Relaxed crystal structures

Ti16Sn7O46(CO2) (C2/m), relaxed in r2SCANh:
{"group": "C2/m", "cell": {"a": 10.019, "b": 17.516, "c": 10.142, "beta": 118.83}, "sites": [["Ti", "8j", 0.1147, 0.1673, 0.2492], ["Ti", "8j", 0.1255, 0.4069, 0.737], ["Ti", "8j", 0.1279, 0.3339, 0.2457], ["Ti", "8j", 0.1285, 0.0827, 0.7495], ["Sn", "2a", 0, 0, 0], ["Sn", "4e", 0.25, 0.25, 0], ["Sn", "4h", 0, 0.2456, 0.5], ["Sn", "4i", 0.2541, 0, 0.4992], ["C", "2b", 0, 0.5, 0], ["O", "4i", 0.1042, 0, 0.8672], ["O", "4i", 0.1487, 0, 0.6341], ["O", "4i", 0.3608, 0, 0.3633], ["O", "4i", 0.4473, 0, 0.08], ["O", "8j", 0.0929, 0.4173, 0.359], ["O", "8j", 0.0946, 0.1648, 0.8686], ["O", "8j", 0.0965, 0.3342, 0.8648], ["O", "8j", 0.1036, 0.0857, 0.3681], ["O", "8j", 0.1061, 0.2482, 0.3688], ["O", "8j", 0.148, 0.3349, 0.6252], ["O", "8j", 0.1488, 0.2473, 0.1348], ["O", "8j", 0.1496, 0.1638, 0.6278], ["O", "8j", 0.1602, 0.0845, 0.1336], ["O", "8j", 0.1701, 0.4009, 0.1367]]}

Ti16Sn8O47Te (Cm), relaxed in r2SCANh:
{"group": "Cm", "cell": {"a": 10.085, "b": 17.458, "c": 10.328, "beta": 118.96}, "sites": [["Ti", "4b", 0, 0.0849, 0], ["Ti", "4b", 0.001, 0.1623, 0.5007], ["Ti", "4b", 0.2249, 0.4105, 0.454], ["Ti", "4b", 0.2376, 0.0859, 0.4774], ["Ti", "4b", 0.242, 0.1687, 0.9926], ["Ti", "4b", 0.2473, 0.3343, 0.9908], ["Ti", "4b", 0.4956, 0.0869, 0.0003], ["Ti", "4b", 0.498, 0.1738, 0.4935], ["Sn", "2a", 0.1356, 0, 0.7459], ["Sn", "2a", 0.363, 0, 0.2343], ["Sn", "2a", 0.549, 0, 0.7198], ["Sn", "2a", 0.8693, 0, 0.2354], ["Sn", "4b", 0.1203, 0.248, 0.2401], ["Sn", "4b", 0.3701, 0.2498, 0.7423], ["O", "2a", 0.051, 0, 0.9023], ["O", "2a", 0.237, 0, 0.609], ["O", "2a", 0.2685, 0, 0.3733], ["O", "2a", 0.4746, 0, 0.1122], ["O", "2a", 0.506, 0, 0.882], ["O", "2a", 0.76, 0, 0.3631], ["O", "2a", 0.9811, 0, 0.1135], ["O", "4b", 0.0156, 0.2505, 0.3727], ["O", "4b", 0.02, 0.4157, 0.3737], ["O", "4b", 0.0214, 0.085, 0.371], ["O", "4b", 0.024, 0.3358, 0.8763], ["O", "4b", 0.0247, 0.1644, 0.8752], ["O", "4b", 0.2146, 0.3317, 0.5992], ["O", "4b", 0.216, 0.1651, 0.6055], ["O", "4b", 0.2169, 0.4145, 0.1088], ["O", "4b", 0.2255, 0.0904, 0.1162], ["O", "4b", 0.2257, 0.2491, 0.1086], ["O", "4b", 0.2684, 0.2495, 0.8762], ["O", "4b", 0.2716, 0.1654, 0.3714], ["O", "4b", 0.2775, 0.0874, 0.8777], ["O", "4b", 0.2787, 0.3309, 0.369], ["O", "4b", 0.2894, 0.4079, 0.8915], ["O", "4b", 0.4525, 0.0951, 0.6037], ["O", "4b", 0.4712, 0.165, 0.1123], ["O", "4b", 0.4728, 0.3351, 0.1145], ["O", "4b", 0.4761, 0.2516, 0.61], ["O", "4b", 0.4766, 0.4162, 0.6046], ["Te", "2a", 0.7767, 0, 0.6716]]}

Ti16Sn8O47Se (Cm), relaxed in r2SCANh:
{"group": "Cm", "cell": {"a": 10.057, "b": 17.38, "c": 10.243, "beta": 118.92}, "sites": [["Ti", "4b", 0, 0.0836, 0], ["Ti", "4b", 0.0013, 0.1702, 0.4985], ["Ti", "4b", 0.0064, 0.3353, 0.5002], ["Ti", "4b", 0.2501, 0.1676, 0.0038], ["Ti", "4b", 0.2516, 0.3334, 0.004], ["Ti", "4b", 0.2572, 0.4164, 0.5066], ["Ti", "4b", 0.2702, 0.0892, 0.5344], ["Ti", "4b", 0.4948, 0.0854, 0.9966], ["Sn", "2a", 0.1257, 0, 0.7574], ["Sn", "2a", 0.3825, 0, 0.2546], ["Sn", "2a", 0.6328, 0, 0.7563], ["Sn", "2a", 0.847, 0, 0.2454], ["Sn", "4b", 0.1277, 0.2496, 0.2535], ["Sn", "4b", 0.378, 0.2531, 0.7543], ["O", "2a", 0.1423, 0, 0.0994], ["O", "2a", 0.3609, 0, 0.8842], ["O", "2a", 0.3969, 0, 0.6306], ["O", "2a", 0.6205, 0, 0.3876], ["O", "2a", 0.6261, 0, 0.1168], ["O", "2a", 0.8662, 0, 0.8832], ["O", "2a", 0.8924, 0, 0.6205], ["O", "4b", 0.1052, 0.4145, 0.8853], ["O", "4b", 0.1058, 0.0891, 0.8812], ["O", "4b", 0.1114, 0.3353, 0.3869], ["O", "4b", 0.1147, 0.2492, 0.8875], ["O", "4b", 0.1161, 0.1669, 0.3939], ["O", "4b", 0.1422, 0.249, 0.6218], ["O", "4b", 0.1442, 0.3357, 0.1194], ["O", "4b", 0.1457, 0.1632, 0.1217], ["O", "4b", 0.1485, 0.0848, 0.6228], ["O", "4b", 0.1519, 0.4137, 0.6242], ["O", "4b", 0.354, 0.4108, 0.385], ["O", "4b", 0.357, 0.1651, 0.8846], ["O", "4b", 0.3573, 0.336, 0.8848], ["O", "4b", 0.3674, 0.2497, 0.3851], ["O", "4b", 0.3722, 0.0863, 0.3932], ["O", "4b", 0.3874, 0.4136, 0.1096], ["O", "4b", 0.3888, 0.2503, 0.1201], ["O", "4b", 0.395, 0.0866, 0.1191], ["O", "4b", 0.3987, 0.3362, 0.6208], ["O", "4b", 0.408, 0.169, 0.6275], ["Se", "2a", 0.1184, 0, 0.3429]]}

Ti15Sn8SiO48 (C2), relaxed in r2SCANh:
{"group": "C2", "cell": {"a": 9.95, "b": 17.234, "c": 10.157, "beta": 119.33}, "sites": [["Ti", "2a", 0, 0, 0], ["Ti", "2a", 0, 0.1669, 0], ["Ti", "2a", 0, 0.4998, 0], ["Ti", "2a", 0, 0.6668, 0], ["Ti", "2b", 0, 0.2498, 0.5], ["Ti", "2b", 0, 0.4166, 0.5], ["Ti", "2b", 0, 0.7515, 0.5], ["Ti", "4c", 0.247, 0.9985, 0.5001], ["Ti", "4c", 0.2477, 0.2493, 0.9952], ["Ti", "4c", 0.2485, 0.4157, 0.9968], ["Ti", "4c", 0.25, 0.166, 0.5001], ["Sn", "4c", 0.1216, 0.8341, 0.2524], ["Sn", "4c", 0.124, 0.0802, 0.7478], ["Sn", "4c", 0.1249, 0.5833, 0.7498], ["Sn", "4c", 0.1309, 0.334, 0.2524], ["Si", "2b", 0, 0.9163, 0.5], ["O", "4c", 0.0957, 0.918, 0.3886], ["O", "4c", 0.1045, 0.7468, 0.3819], ["O", "4c", 0.1046, 0.1681, 0.8809], ["O", "4c", 0.1054, 0.419, 0.3821], ["O", "4c", 0.1047, 0.4973, 0.881], ["O", "4c", 0.1057, 0.6688, 0.8832], ["O", "4c", 0.1055, 0.9964, 0.883], ["O", "4c", 0.1069, 0.2478, 0.3828], ["O", "4c", 0.1102, 0.3329, 0.8799], ["O", "4c", 0.1131, 0.0827, 0.382], ["O", "4c", 0.1144, 0.5821, 0.3818], ["O", "4c", 0.1147, 0.8329, 0.884], ["O", "4c", 0.1286, 0.8395, 0.6115], ["O", "4c", 0.1343, 0.9911, 0.6115], ["O", "4c", 0.1373, 0.0832, 0.118], ["O", "4c", 0.1382, 0.5824, 0.1195], ["O", "4c", 0.1389, 0.3331, 0.6172], ["O", "4c", 0.1438, 0.1678, 0.6173], ["O", "4c", 0.1443, 0.7474, 0.1192], ["O", "4c", 0.1453, 0.4191, 0.1171], ["O", "4c", 0.1447, 0.6702, 0.6183], ["O", "4c", 0.1446, 0.9189, 0.1205], ["O", "4c", 0.146, 0.2476, 0.1184], ["O", "4c", 0.147, 0.4967, 0.6181]]}

ZrTi15Sn8O48 (C2), relaxed in r2SCANh:
{"group": "C2", "cell": {"a": 10.038, "b": 17.387, "c": 10.192, "beta": 119.5}, "sites": [["Zr", "2a", 0, 0, 0], ["Ti", "2a", 0, 0.3334, 0], ["Ti", "2a", 0, 0.499, 0], ["Ti", "2a", 0, 0.8294, 0], ["Ti", "2b", 0, 0.083, 0.5], ["Ti", "2b", 0, 0.2497, 0.5], ["Ti", "2b", 0, 0.5834, 0.5], ["Ti", "2b", 0, 0.7499, 0.5], ["Ti", "4c", 0.2441, 0.5854, 0], ["Ti", "4c", 0.2485, 0.2507, 0], ["Ti", "4c", 0.2493, 0.0004, 0.4984], ["Ti", "4c", 0.2492, 0.8336, 0.498], ["Sn", "4c", 0.1224, 0.4161, 0.7487], ["Sn", "4c", 0.1258, 0.168, 0.2511], ["Sn", "4c", 0.1258, 0.6666, 0.2516], ["Sn", "4c", 0.1266, 0.9163, 0.7487], ["O", "4c", 0.1041, 0.3304, 0.882], ["O", "4c", 0.1044, 0.5027, 0.8821], ["O", "4c", 0.1054, 0.0811, 0.382], ["O", "4c", 0.1054, 0.7528, 0.3822], ["O", "4c", 0.1057, 0.2528, 0.3829], ["O", "4c", 0.1056, 0.5809, 0.3832], ["O", "4c", 0.1056, 0.8305, 0.8822], ["O", "4c", 0.1108, 0.6677, 0.8822], ["O", "4c", 0.1122, 0.9168, 0.3815], ["O", "4c", 0.1133, 0.1671, 0.8822], ["O", "4c", 0.114, 0.0035, 0.8783], ["O", "4c", 0.1138, 0.4167, 0.3834], ["O", "4c", 0.1359, 0.4165, 0.118], ["O", "4c", 0.1362, 0.6673, 0.6162], ["O", "4c", 0.137, 0.1664, 0.6172], ["O", "4c", 0.1422, 0.5813, 0.1178], ["O", "4c", 0.1432, 0.9109, 0.1216], ["O", "4c", 0.1436, 0.3304, 0.6167], ["O", "4c", 0.1443, 0.5024, 0.6179], ["O", "4c", 0.1449, 0.0025, 0.6157], ["O", "4c", 0.1451, 0.2534, 0.1179], ["O", "4c", 0.1452, 0.751, 0.1177], ["O", "4c", 0.145, 0.831, 0.617], ["O", "4c", 0.1534, 0.0858, 0.1216]]}

Ti15Sn8GeO48 (C2), relaxed in r2SCANh:
{"group": "C2", "cell": {"a": 9.977, "b": 17.282, "c": 10.17, "beta": 119.37}, "sites": [["Ti", "2a", 0, 0, 0], ["Ti", "2a", 0, 0.1667, 0], ["Ti", "2a", 0, 0.4996, 0], ["Ti", "2a", 0, 0.6666, 0], ["Ti", "2b", 0, 0.2494, 0.5], ["Ti", "2b", 0, 0.7499, 0.5], ["Ti", "2b", 0, 0.916, 0.5], ["Ti", "4c", 0.2485, 0.7496, 0.9973], ["Ti", "4c", 0.2491, 0.6665, 0.5], ["Ti", "4c", 0.2491, 0.9161, 0.9983], ["Ti", "4c", 0.2496, 0.9998, 0.4999], ["Sn", "4c", 0.1228, 0.3335, 0.2511], ["Sn", "4c", 0.1243, 0.5816, 0.749], ["Sn", "4c", 0.1253, 0.0833, 0.7506], ["Sn", "4c", 0.128, 0.8338, 0.2511], ["Ge", "2b", 0, 0.4164, 0.5], ["O", "4c", 0.1015, 0.4186, 0.3844], ["O", "4c", 0.1048, 0.2467, 0.382], ["O", "4c", 0.1049, 0.6685, 0.8815], ["O", "4c", 0.1048, 0.9192, 0.3821], ["O", "4c", 0.1049, 0.9973, 0.8816], ["O", "4c", 0.1057, 0.169, 0.8829], ["O", "4c", 0.1057, 0.4968, 0.8831], ["O", "4c", 0.106, 0.7476, 0.3826], ["O", "4c", 0.1112, 0.833, 0.8808], ["O", "4c", 0.1134, 0.0827, 0.382], ["O", "4c", 0.1134, 0.5831, 0.382], ["O", "4c", 0.1141, 0.333, 0.8838], ["O", "4c", 0.134, 0.3355, 0.6157], ["O", "4c", 0.1372, 0.5832, 0.1178], ["O", "4c", 0.1377, 0.0829, 0.1185], ["O", "4c", 0.138, 0.8331, 0.6174], ["O", "4c", 0.141, 0.495, 0.6156], ["O", "4c", 0.1442, 0.6684, 0.6175], ["O", "4c", 0.1448, 0.1695, 0.6181], ["O", "4c", 0.1445, 0.2474, 0.1186], ["O", "4c", 0.1447, 0.4189, 0.1192], ["O", "4c", 0.1453, 0.7474, 0.1179], ["O", "4c", 0.1448, 0.9191, 0.117], ["O", "4c", 0.1457, 0.9971, 0.618]]}

HfTi16Sn7O48 (C2/m), relaxed in r2SCANh:
{"group": "C2/m", "cell": {"a": 9.994, "b": 17.311, "c": 10.198, "beta": 119.34}, "sites": [["Hf", "2a", 0, 0, 0], ["Ti", "8j", 0.1243, 0.4165, 0.7491], ["Ti", "8j", 0.125, 0.0834, 0.7491], ["Ti", "8j", 0.1248, 0.3333, 0.2496], ["Ti", "8j", 0.1257, 0.1669, 0.251], ["Sn", "2b", 0, 0.5, 0], ["Sn", "4e", 0.25, 0.25, 0], ["Sn", "4h", 0, 0.2499, 0.5], ["Sn", "4i", 0.2501, 0, 0.5], ["O", "4i", 0.1051, 0, 0.8656], ["O", "4i", 0.1446, 0, 0.6315], ["O", "4i", 0.3558, 0, 0.368], ["O", "4i", 0.3948, 0, 0.1326], ["O", "8j", 0.0981, 0.0859, 0.3678], ["O", "8j", 0.098, 0.1642, 0.8674], ["O", "8j", 0.0979, 0.3359, 0.8675], ["O", "8j", 0.0982, 0.4141, 0.3679], ["O", "8j", 0.1056, 0.2501, 0.3678], ["O", "8j", 0.1446, 0.25, 0.1325], ["O", "8j", 0.1514, 0.3356, 0.6316], ["O", "8j", 0.1521, 0.1642, 0.6321], ["O", "8j", 0.1521, 0.4142, 0.1325], ["O", "8j", 0.1534, 0.0861, 0.1344]]}
